Crystal record: LaRu2BGe2 (P4/mmm)

LaRu2BGe2 was modelled from SrRu2BGe2 (P4/mmm; itself a constructed crystal) by replacing Sr by La.

PBEsol: plane-wave DFT, gave the structure
PET-OMAD-S: machine-learned potential, relaxed for itself

Computing times, on virtual CPUs of a shared Intel Xeon server
Method | k-points | One run
PBEsol | 9×9×7 | 47 s on 1 CPU
r2SCAN | 9×9×7 | 72 s on 1 CPU
HSE06 | 7×7×6 | 1.8 min on 4 CPUs
HISS | 7×7×6 | 1.7 min on 4 CPUs
PET-OMAD-S | n/a | under 1 s on 1 CPU
One run is the wall time to compute the 6-atom cell from scratch, at fixed geometry with those k-points, plus any analysis of its bands, orbitals and charges, which differs between methods.

The plasma energy is the unscreened one, from the bands' slopes on the Fermi surface, which was sampled on a fine grid of its own, and not on the k-mesh. It is not the plasmon's energy, which is shifted by transitions between bands. Among metals that have been measured, Drude fits to optical data mostly come within 10% of such values for simple and noble metals. They are up to about 40% lower for transition metals and their compounds, and lower still for strongly correlated ones. The mean over directions is a root mean square. The resistivity is only the part that phonons cause in a perfect, ordered crystal, by the Boltzmann equation with harmonic phonons and no thermal expansion. In tests, half of 74 compounds measured 1.1 to 2 times r2SCAN's value, or 1.2 to 2.1 times PBEsol's, in part from their defects. A quarter measured more, carbides often several times as much, and a few about a third less than was computed. The mean over directions is the inverse of the mean conductivity, and is near a polycrystal's value.

The crystal is tetragonal, P4/mmm (No. 123), with a = 4.155 Å, c = 5.564 Å. Its sites are B 1b (0, 0, 1/2); Ge 2h (1/2, 1/2, 0.227); La 1a (0, 0, 0); Ru 2e (0, 1/2, 1/2).

At 0 K, PBEsol finds no imaginary vibration in a supercell of 108 atoms, though PET-OMAD-S finds it unstable, with imaginary vibration at the zone centre (down to 97i cm⁻¹).

Property | Method and value
Formation energy (eV/atom) | PBEsol gives −0.594, PET-OMAD-S gives −0.578
Volume per atom (Å³) | PBEsol gives 16.01, PET-OMAD-S gives 16.06
Resistivity from phonons at 300 K (mean over directions), in μΩ cm | PBEsol gives 35.7
Drude plasma energy (mean over directions), in eV | PBEsol gives 3.97

It has no band gap in PBEsol. It has none in HSE06 or HISS either.